Relaxed surfaces of WSi3 (Cmcm)

Miller indices refer to the conventional cell with roughly a = 3.2 Å, b = 21.5 Å, c = 3.2 Å. A slab's termination, or an adsorbate's site, needn't be the most stable one. Unless it was free, the lattice is the bulk crystal's, which may come from another functional.

A (010) slab (6 Si and 2 W atoms), relaxed in r2SCAN:
8
Lattice="3.1964 0 0 0 3.1984 0 0 0 23.9124" pbc="T T F"
Si 0 2.399 7.373
Si 1.598 0.8 8.642
W 0 2.399 9.985
Si 1.598 0.8 11.285
Si 0 2.399 12.627
W 1.598 0.8 13.927
Si 0 2.399 15.27
Si 1.598 0.8 16.539
